Relaxed surfaces of Fe3Hf (P3m1)

Miller indices refer to the conventional cell with roughly a = 4.9 Å, c = 8.0 Å. A slab's termination, or an adsorbate's site, needn't be the most stable one. Unless it was free, the lattice is the bulk crystal's, which may come from another functional.

A (10-10) slab (27 Fe and 9 Hf atoms, net moment 61.1 μB), relaxed in r2SCAN with the first 12 atoms held:
36
Lattice="4.9149 0 0 0 8.0025 0 0 0 26.3798" pbc="T T F"
Hf 2.457 4.504 11.778
Fe 0 6.031 11.756
Hf 2.457 7.588 11.778
Fe 1.236 1.984 12.483
Fe 3.679 1.984 12.483
Fe 0 0.012 13.196
Fe 0 4.021 13.196
Fe 1.247 6.031 13.916
Fe 3.668 6.031 13.916
Fe 2.457 0.458 14.615
Fe 0 1.984 14.623
Hf 2.457 3.388 14.615
Hf 0 4.496 7.518
Fe 2.457 6.036 7.497
Hf 0 7.566 7.64
Fe 1.188 1.991 8.252
Fe 3.727 1.991 8.252
Fe 2.457 0.02 8.942
Fe 2.457 4.012 8.899
Fe 1.202 6.018 9.65
Fe 3.713 6.018 9.65
Fe 0 0.449 10.384
Fe 2.457 1.987 10.362
Hf 0 3.403 10.354
Fe 2.457 6 16.039
Hf 0 7.578 15.985
Hf 0 4.492 16.058
Fe 1.224 1.993 16.734
Fe 3.691 1.993 16.734
Fe 2.457 7.987 17.435
Fe 2.457 4.005 17.542
Fe 1.18 6.046 18.2
Fe 3.735 6.046 18.2
Fe 0 0.539 18.545
Hf 0 3.334 18.843
Fe 2.457 1.842 18.924

A (11-22) slab (45 Fe and 15 Hf atoms, net moment 101.7 μB), relaxed in r2SCAN with the first 22 atoms held:
60
Lattice="8.5129 0 0 0 9.3913 0 0 0 24.7596" pbc="T T F"
Fe 5.696 3.853 10.977
Fe 7.086 8.509 10.953
Hf 2.838 0.314 11.688
Hf 1.419 5.18 11.792
Fe 0 0.854 12.019
Fe 3.537 3.2 12.04
Fe 7.793 3.219 12.009
Fe 4.256 5.543 12.015
Fe 0.713 7.863 12.006
Fe 4.97 7.87 11.994
Fe 7.094 5.923 12.249
Hf 5.675 1.266 12.272
Fe 2.829 7.223 13.047
Fe 1.44 2.567 13.071
Hf 7.094 8.42 13.782
Hf 5.675 3.894 13.886
Fe 3.537 1.933 14.103
Fe 7.793 1.914 14.134
Fe 0 4.257 14.109
Fe 0.713 6.584 14.088
Fe 4.97 6.577 14.1
Fe 4.256 8.959 14.113
Hf 2.779 2.999 7.563
Hf 1.468 7.673 7.747
Fe 0.664 1.065 7.828
Fe 5.004 1.171 7.81
Fe 8.49 3.446 7.838
Fe 4.337 8.076 7.793
Fe 3.575 5.815 7.943
Fe 7.735 5.874 7.86
Hf 5.685 3.882 8.086
Fe 7.252 8.443 8.424
Fe 2.843 0.417 8.781
Fe 1.436 5.129 8.847
Hf 7.085 1.633 9.62
Hf 5.68 6.45 9.761
Fe 4.261 2.15 9.885
Fe 3.53 4.502 9.901
Fe 7.773 4.477 9.926
Fe 0.018 6.803 9.947
Fe 4.971 9.137 9.868
Fe 0.742 9.167 9.888
Hf 1.415 2.558 10.182
Fe 2.828 7.195 10.206
Fe 2.843 4.636 14.298
Hf 1.418 9.36 14.357
Fe 7.078 5.959 15.143
Fe 5.697 1.257 15.158
Hf 1.444 2.609 15.926
Hf 2.788 7.101 15.886
Fe 7.114 3.334 16.125
Fe 3.527 0.555 16.188
Fe 7.817 0.671 16.213
Fe 4.28 3.004 16.188
Fe 0.705 5.247 16.205
Fe 4.946 5.315 16.18
Fe 8.49 7.72 16.182
Hf 5.711 8.067 16.451
Fe 2.844 4.659 17.131
Fe 1.422 9.36 17.147

A (10-13) slab (45 Fe and 15 Hf atoms, net moment 100.2 μB), relaxed in r2SCAN with the first 18 atoms held:
60
Lattice="4.9149 0 0 2.4575 15.0698 0 0 0 26.1333" pbc="T T F"
Fe 2.457 0.816 11.667
Fe 4.915 4.256 11.852
Fe 2.457 7.701 12.021
Hf 4.915 11.45 12.645
Fe 3.668 14.056 12.814
Fe 6.162 14.056 12.814
Hf 4.915 1.625 12.998
Fe 2.457 3.291 12.984
Fe 2.457 9.991 12.989
Fe 1.236 5.908 13.144
Fe 3.679 5.908 13.144
Hf 4.915 8.453 13.206
Fe 2.457 12.279 13.928
Fe 2.457 0.649 14.113
Fe 4.915 4.094 14.281
Hf 2.457 7.844 14.905
Fe 3.704 10.449 15.075
Fe 6.125 10.449 15.075
Fe 2.457 14.916 7.589
Hf 2.457 3.658 8.146
Fe 4.915 2.089 8.444
Fe 1.226 6.22 8.394
Fe 3.689 6.22 8.394
Hf 4.915 8.814 8.553
Fe 3.65 13.068 8.642
Fe 6.18 13.068 8.642
Hf 2.457 0.614 8.744
Fe 2.457 10.452 8.837
Fe 4.915 4.421 9.401
Fe 2.457 7.912 9.548
Fe 4.915 11.278 9.733
Hf 2.457 15.063 10.408
Fe 1.25 2.6 10.519
Fe 3.665 2.6 10.519
Hf 2.457 5.244 10.743
Fe 4.915 6.907 10.735
Fe 4.915 13.585 10.693
Fe 3.701 9.506 10.907
Fe 6.129 9.506 10.907
Hf 2.457 12.084 11.015
Hf 4.915 13.103 15.246
Fe 2.457 14.757 15.218
Fe 4.915 6.369 15.252
Fe 1.215 2.283 15.441
Fe 3.7 2.283 15.441
Hf 2.457 4.842 15.476
Fe 4.915 8.666 16.191
Fe 2.457 12.127 16.389
Fe 2.457 0.472 16.575
Hf 4.915 4.248 17.202
Fe 4.915 11.074 17.247
Fe 1.25 6.868 17.324
Fe 3.665 6.868 17.324
Hf 2.457 9.567 17.449
Fe 2.457 2.801 17.527
Fe 3.665 13.722 17.64
Fe 6.165 13.722 17.64
Hf 4.915 1.137 17.688
Fe 2.457 5.036 18.375
Fe 4.915 8.764 18.537

A (11-20) slab (45 Fe and 15 Hf atoms, net moment 100.5 μB), relaxed in r2SCAN with the first 24 atoms held:
60
Lattice="8.0025 0 0 0 8.5129 0 0 0 26.0769" pbc="T T F"
Fe 6.031 0.72 11.168
Fe 1.984 3.543 11.193
Fe 6.031 4.976 11.204
Fe 1.984 7.799 11.179
Fe 0.012 0 12.415
Fe 4.021 0 12.415
Fe 1.984 1.427 12.415
Hf 4.504 2.838 12.415
Hf 7.588 2.838 12.415
Fe 0.458 5.675 12.415
Hf 3.388 5.675 12.415
Fe 6.031 7.073 12.415
Fe 1.984 3.543 13.637
Fe 6.031 4.976 13.625
Fe 6.031 0.72 13.662
Fe 1.984 7.799 13.651
Fe 0.458 1.419 14.872
Hf 3.388 1.419 14.872
Fe 6.031 2.817 14.872
Fe 0.012 4.256 14.872
Fe 4.021 4.256 14.872
Fe 1.984 5.683 14.872
Hf 4.504 7.094 14.872
Hf 7.588 7.094 14.872
Hf 3.308 5.722 7.538
Fe 6.049 6.982 7.524
Fe 0.024 8.495 7.542
Fe 2.02 1.415 7.602
Hf 4.508 2.814 7.563
Hf 7.666 2.848 7.647
Fe 4.065 8.495 7.556
Fe 0.418 5.706 7.876
Fe 2.011 3.582 8.649
Fe 6.018 4.946 8.64
Fe 6.046 0.731 8.699
Fe 1.983 7.769 8.706
Fe 6.027 2.811 9.937
Fe 4.02 4.253 9.92
Fe 0.461 1.433 9.996
Hf 3.392 1.419 9.969
Fe 0.011 4.249 9.974
Fe 1.993 5.683 9.967
Hf 4.503 7.087 9.951
Hf 7.576 7.121 10.014
Fe 5.979 0.714 16.098
Fe 1.989 7.815 16.104
Fe 2.008 3.544 16.155
Fe 6.024 4.966 16.151
Fe 0.497 5.662 17.132
Hf 7.571 2.802 17.207
Hf 3.477 5.711 17.326
Fe 6.051 7.068 17.323
Fe 7.984 8.502 17.285
Fe 1.979 1.428 17.382
Hf 4.466 2.81 17.383
Fe 3.986 8.492 17.396
Fe 6.029 0.767 18.507
Fe 1.772 3.925 18.474
Fe 6.349 4.912 18.464
Fe 1.819 7.528 18.473

A (11-22) slab (45 Fe and 15 Hf atoms, net moment 101.5 μB), relaxed in r2SCAN with the first 18 atoms held:
60
Lattice="8.5129 0 0 0 9.3913 0 0 0 25.4944" pbc="T T F"
Hf 5.675 1.266 10.913
Fe 7.094 5.923 10.89
Fe 1.44 2.567 11.712
Fe 2.829 7.223 11.688
Hf 7.094 8.42 12.423
Hf 5.675 3.894 12.527
Fe 3.537 1.933 12.744
Fe 0.713 6.584 12.729
Fe 4.97 6.577 12.741
Fe 7.793 1.914 12.775
Fe 0 4.257 12.75
Fe 4.256 8.959 12.754
Fe 2.838 4.637 12.984
Hf 1.419 9.371 13.007
Fe 5.696 1.281 13.806
Fe 7.086 5.937 13.782
Hf 2.838 7.134 14.517
Hf 1.419 2.607 14.621
Fe 2.853 0.27 7.629
Hf 7.033 1.716 8.281
Hf 5.732 6.423 8.445
Fe 0.11 6.785 8.516
Fe 4.21 2.122 8.559
Fe 3.474 4.627 8.551
Fe 0.727 9.225 8.569
Fe 4.946 9.164 8.582
Fe 7.826 4.531 8.656
Hf 1.454 2.553 8.794
Fe 2.932 7.289 9.07
Fe 5.684 3.841 9.571
Fe 7.105 8.503 9.552
Hf 2.835 0.353 10.38
Hf 1.428 5.165 10.478
Fe 0.001 0.869 10.632
Fe 7.784 3.22 10.624
Fe 4.264 5.535 10.644
Fe 0.71 7.85 10.628
Fe 5 7.871 10.637
Fe 3.526 3.197 10.655
Fe 4.97 5.302 14.837
Fe 3.544 0.623 14.876
Fe 7.798 0.662 14.863
Fe 4.272 2.992 14.851
Fe 0.696 5.284 14.876
Fe 0.003 7.655 14.867
Fe 7.105 3.35 14.971
Hf 5.683 8.071 15.094
Fe 2.809 4.676 15.922
Fe 1.446 9.369 15.92
Hf 5.708 1.35 16.616
Hf 7.033 5.765 16.607
Fe 2.845 2.137 16.853
Fe 0.735 3.972 16.914
Fe 4.259 6.433 16.909
Fe 7.78 8.65 16.919
Fe 0.091 1.667 16.989
Fe 4.866 3.97 17
Fe 3.577 8.782 16.958
Hf 1.442 6.786 17.176
Fe 5.701 8.072 17.885

A (01-13) slab (45 Fe and 15 Hf atoms, net moment 102 μB), relaxed in r2SCAN with the first 23 atoms held:
60
Lattice="4.9149 0 0 -2.4575 15.0698 0 0 0 25.7806" pbc="T T F"
Fe 0 9.196 11.068
Fe 2.457 5.742 11.276
Fe 0 2.263 11.5
Hf 0 13.647 12.021
Fe -1.247 11.026 12.215
Fe 1.247 11.026 12.215
Fe 0 0.006 12.413
Hf 2.457 8.403 12.374
Fe 1.222 4.056 12.623
Fe 3.693 4.056 12.623
Hf 0 6.608 12.566
Fe 2.457 1.445 12.788
Fe 2.457 12.803 13.329
Fe 0 9.349 13.537
Fe 2.457 5.869 13.76
Hf 0 2.184 14.281
Fe -1.21 14.633 14.476
Fe 1.21 14.633 14.476
Hf 0 12.01 14.634
Fe 2.457 3.613 14.673
Hf 2.457 10.215 14.826
Fe -1.236 7.662 14.884
Fe 1.236 7.662 14.884
Hf 0 6.598 7.628
Fe 1.241 3.802 7.784
Fe 3.674 3.802 7.784
Hf 2.457 1.185 7.911
Fe 2.457 8.144 7.852
Fe -1.253 11.805 8.082
Fe 1.253 11.805 8.082
Hf 2.457 14.279 8.159
Fe 0 9.255 8.569
Fe 2.457 5.646 8.77
Fe 0 2.073 8.946
Fe 0 13.703 9.115
Hf 2.457 10.075 9.838
Fe 1.225 7.432 9.944
Fe 3.69 7.432 9.944
Hf 0 4.795 10.097
Fe 0 11.495 10.121
Fe 1.234 0.414 10.328
Fe 3.681 0.414 10.328
Hf 2.457 2.984 10.313
Fe 2.457 12.919 10.618
Fe 0 5.054 15.034
Fe 2.457 1.34 15.616
Fe 2.457 12.955 15.853
Fe 0 9.499 16.027
Hf 2.457 5.755 16.547
Fe 1.203 3.191 16.704
Fe 3.712 3.191 16.704
Hf 0 0.622 16.922
Fe 0 7.223 16.983
Fe 2.457 8.677 17.019
Hf 0 13.856 17.02
Fe -1.248 11.228 17.168
Fe 1.248 11.228 17.168
Fe 0 4.999 17.739
Fe 2.457 1.497 18.007
Fe 2.457 13.13 18.217

A (20-21) slab (45 Fe and 15 Hf atoms, net moment 103.3 μB), relaxed in r2SCAN with the first 20 atoms held:
60
Lattice="4.9149 0 0 2.4575 16.5614 0 0 0 24.8294" pbc="T T F"
Fe 4.915 15.479 10.583
Fe 2.457 5.104 10.739
Hf 2.457 10.643 10.765
Fe 3.668 13.377 10.769
Fe 6.162 13.377 10.769
Hf 4.915 6.604 11.159
Fe 2.457 2.792 11.613
Fe 2.457 15.545 12.069
Hf 4.915 11.357 12.423
Fe 2.457 0.456 12.469
Fe 3.693 8.74 12.457
Fe 6.137 8.74 12.457
Fe 2.457 6.651 12.64
Hf 4.915 1.815 12.822
Fe 1.21 4.549 12.826
Fe 3.704 4.549 12.826
Fe 2.457 12.838 12.795
Hf 4.915 14.337 13.216
Fe 2.457 10.525 13.67
Fe 4.915 6.718 14.126
Fe 4.915 3.886 7.576
Fe 2.457 0.082 8.336
Fe 4.915 1.58 8.322
Hf 2.457 12.437 8.317
Fe 3.655 9.852 8.399
Fe 6.174 9.852 8.399
Fe 4.915 7.72 8.496
Fe 4.915 14.036 8.632
Hf 2.457 2.976 8.675
Fe 1.21 5.632 8.779
Fe 3.705 5.632 8.779
Hf 2.457 15.423 9.216
Fe 4.915 11.665 9.492
Fe 2.457 7.794 9.984
Fe 1.22 1.041 10.391
Fe 3.695 1.041 10.391
Hf 4.915 3.631 10.378
Fe 4.915 9.278 10.388
Hf 2.457 2.498 14.491
Fe 2.457 8.204 14.542
Fe 3.704 16.47 14.514
Fe 6.126 16.47 14.514
Fe 2.457 14.385 14.662
Fe 4.915 3.996 14.869
Hf 4.915 9.596 14.875
Fe 3.702 12.274 14.888
Fe 6.128 12.274 14.888
Hf 2.457 5.498 15.279
Fe 4.915 1.626 15.773
Fe 4.915 14.451 15.985
Fe 1.208 7.694 16.507
Fe 3.707 7.694 16.507
Hf 2.457 10.295 16.545
Fe 2.457 15.856 16.567
Fe 4.915 5.581 16.705
Hf 2.457 0.612 16.907
Fe 1.256 3.359 16.89
Fe 3.659 3.359 16.89
Fe 4.915 11.803 16.902
Hf 2.457 13.307 17.14

A (0001) slab (18 Fe and 6 Hf atoms, net moment 39.9 μB), relaxed in r2SCAN with the first 8 atoms held:
24
Lattice="4.9149 0 0 -2.4575 4.2565 0 0 0 29.4794" pbc="T T F"
Hf 2.457 1.419 13.104
Fe 0 0 13.531
Fe 0 2.838 13.977
Fe 1.236 0.713 15.503
Fe 3.679 0.713 15.503
Fe 2.457 2.829 15.503
Hf 0 2.838 16.907
Fe 0 0 17.539
Fe 1.24 0.716 7.542
Fe 3.674 0.716 7.542
Fe 2.457 2.824 7.542
Hf 0 2.838 8.899
Fe 0 0 9.507
Hf 2.457 1.419 10.038
Fe 0 1.439 11.54
Fe -1.211 3.537 11.54
Fe 1.211 3.537 11.54
Hf 2.457 1.419 18.015
Fe 0 1.423 19.556
Fe -1.225 3.545 19.556
Fe 1.225 3.545 19.556
Hf 2.457 1.419 21.071
Fe 0 2.838 21.634
Fe 0 0 21.664

A (01-12) slab (36 Fe and 12 Hf atoms, net moment 81 μB), relaxed in r2SCAN with the first 19 atoms held:
48
Lattice="4.9149 0 0 0 11.6838 0 0 0 26.224" pbc="T T F"
Fe 1.247 10.858 10.926
Fe 3.668 10.858 10.926
Hf 0 1.784 11.242
Fe 2.457 5.5 11.444
Fe 2.457 3.109 11.903
Fe 0 8.956 11.898
Fe 2.457 0.702 12.362
Fe 0 4.449 12.55
Fe 1.236 7.041 12.893
Fe 3.679 7.041 12.893
Hf 2.457 9.557 13.331
Hf 0 11.355 13.489
Fe 1.21 2.275 13.842
Fe 3.704 2.275 13.842
Hf 2.457 4.885 14.158
Fe 0 8.601 14.359
Fe 2.457 0.374 14.813
Fe 0 6.211 14.819
Fe 0 3.803 15.278
Hf 0 5.029 7.735
Hf 2.457 2.886 7.776
Fe 1.223 7.728 8.087
Fe 3.692 7.728 8.087
Hf 2.457 10.532 8.447
Fe 0 2.454 8.463
Fe 2.457 5.788 8.893
Fe 0 0.167 8.992
Fe 0 9.325 9.421
Fe 2.457 1.295 9.824
Fe 1.222 3.944 9.98
Fe 3.693 3.944 9.98
Hf 0 6.447 10.406
Hf 2.457 8.265 10.551
Fe 2.457 7.551 15.446
Fe 1.223 10.122 15.808
Fe 3.692 10.122 15.808
Hf 0 1.043 16.149
Hf 2.457 2.846 16.535
Fe 1.251 5.401 16.719
Fe 3.664 5.401 16.719
Hf 0 7.939 17.074
Fe 2.457 0.019 17.247
Fe 0 3.458 17.772
Fe 2.457 9.284 17.775
Fe 0 10.745 18.044
Fe 2.457 6.955 18.082
Fe 1.163 1.412 18.641
Fe 3.752 1.412 18.641

A (01-11) slab (27 Fe and 9 Hf atoms, net moment 61.4 μB), relaxed in r2SCAN with the first 12 atoms held:
36
Lattice="4.9149 0 0 -2.4575 9.0641 0 0 0 25.6266" pbc="T T F"
Fe 0 3.069 11.258
Fe 1.21 0.596 11.782
Fe 3.704 0.596 11.782
Fe 0 7.547 12.09
Fe -1.236 5.414 12.417
Fe 1.236 5.414 12.417
Hf 2.457 2.965 12.92
Fe 0 1.581 13.633
Hf 2.457 7.655 13.64
Fe 0 4.008 13.973
Fe 0 6.419 14.307
Hf 2.457 0.243 14.369
Fe 2.457 1.019 7.948
Fe -1.246 7.751 8.062
Fe 1.246 7.751 8.062
Fe 2.457 5.592 8.285
Fe 1.239 3.374 8.65
Fe 3.676 3.374 8.65
Hf 0 0.992 9.249
Hf 0 5.631 9.759
Fe 0 8.616 9.898
Fe 2.457 2.029 10.255
Fe 2.457 4.452 10.52
Hf 2.457 7.294 10.609
Fe 2.457 5.064 14.964
Fe 1.245 2.6 15.546
Fe 3.67 2.6 15.546
Fe 0 0.492 15.854
Fe -1.232 7.405 16.2
Fe 1.232 7.405 16.2
Hf 0 4.96 16.615
Hf 2.457 0.624 17.348
Fe 2.457 3.581 17.366
Fe 2.457 5.96 17.738
Hf 0 2.273 18.045
Fe 2.457 8.558 18.027

A (10-12) slab (36 Fe and 12 Hf atoms, net moment 79.4 μB), relaxed in r2SCAN with the first 18 atoms held:
48
Lattice="4.9149 0 0 0 11.6838 0 0 0 26.3255" pbc="T T F"
Hf 0 6.499 11.084
Fe 2.457 2.699 11.197
Fe 2.457 5.134 11.703
Fe 0 10.97 11.698
Hf 0 3.666 12.214
Fe 2.457 7.56 12.182
Fe 1.236 1.157 12.646
Fe 3.679 1.157 12.646
Fe 2.457 10.242 12.995
Hf 0 8.611 13.331
Fe 1.21 5.986 13.661
Fe 3.704 5.986 13.661
Hf 2.457 3.397 13.999
Fe 0 11.281 14.112
Fe 0 2.032 14.619
Fe 2.457 7.869 14.613
Hf 2.457 0.565 15.129
Fe 0 4.458 15.097
Hf 0 2.969 7.731
Fe 1.223 0.528 7.947
Fe 3.692 0.528 7.947
Hf 2.457 9.658 8.171
Fe 0 5.83 8.289
Fe 2.457 2.384 8.822
Fe 0 8.196 8.772
Hf 2.457 6.789 9.307
Fe 0 10.645 9.276
Fe 1.22 4.287 9.725
Fe 3.695 4.287 9.725
Fe 0 1.622 10.163
Hf 2.457 0.016 10.44
Fe 1.252 9.08 10.711
Fe 3.662 9.08 10.711
Fe 1.213 9.739 15.594
Fe 3.702 9.739 15.594
Fe 0 7.148 15.88
Hf 2.457 5.555 16.179
Fe 1.253 2.86 16.571
Fe 3.662 2.86 16.571
Hf 0 0.327 16.95
Fe 2.457 8.195 17.046
Fe 0 4.744 17.518
Fe 2.457 10.66 17.532
Fe 2.457 1.362 18.015
Hf 0 9.062 18.018
Fe 2.457 4.171 18.413
Fe 1.213 6.601 18.416
Fe 3.702 6.601 18.416

A (11-21) slab (45 Fe and 15 Hf atoms, net moment 100.6 μB), relaxed in r2SCAN with the first 24 atoms held:
60
Lattice="8.5129 0 0 4.2565 8.3714 0 0 0 26.2889" pbc="T T F"
Hf 7.094 1.074 10.965
Fe 4.256 1.679 11.151
Hf 1.419 2.141 11.293
Fe 5.696 3.601 11.741
Fe 4.97 7.745 11.721
Fe 9.226 7.741 11.735
Hf 9.932 5.089 12.198
Fe 4.256 5.497 12.324
Fe 7.094 5.924 12.455
Fe 3.537 3.235 12.933
Fe 7.793 3.246 12.898
Fe 11.342 7.382 12.902
Hf 2.838 0.353 13.315
Fe 8.513 0.958 13.5
Hf 5.675 1.42 13.642
Fe 9.953 2.88 14.091
Fe 4.97 7.019 14.084
Fe 9.226 7.023 14.07
Hf 5.675 4.368 14.548
Fe 8.513 4.776 14.673
Fe 2.838 5.202 14.804
Fe 3.537 2.524 15.248
Fe 7.793 2.514 15.283
Fe 7.086 6.661 15.252
Hf 9.977 6.452 7.716
Fe 4.264 6.87 7.776
Fe 7.085 0.408 8.244
Fe 3.545 4.649 8.238
Fe 7.721 4.81 8.218
Fe 7.23 7.323 8.198
Hf 2.811 1.817 8.632
Fe 8.485 2.423 8.768
Hf 5.709 2.861 8.936
Fe 4.952 0.128 9.328
Fe 0.736 0.114 9.359
Fe 9.956 4.279 9.376
Hf 5.661 5.796 9.934
Fe 8.545 6.199 10.03
Fe 11.346 6.647 10.181
Fe 3.536 3.959 10.526
Fe 7.782 3.935 10.565
Fe 7.091 8.125 10.574
Hf 11.343 8.011 15.661
Fe 4.263 0.227 15.872
Hf 1.406 0.697 15.971
Fe 4.947 6.295 16.408
Fe 5.708 2.132 16.471
Fe 9.233 6.302 16.479
Hf 9.946 3.631 16.862
Fe 4.28 4.028 17.001
Fe 7.102 4.57 16.974
Fe 3.526 1.694 17.623
Fe 7.814 1.832 17.634
Fe 11.336 5.943 17.643
Hf 7.052 7.309 17.969
Fe 4.274 7.891 18.164
Hf 9.976 8.317 18.328
Fe 8.912 5.434 18.635
Fe 1.41 1.411 18.698
Fe 5.109 5.523 18.667
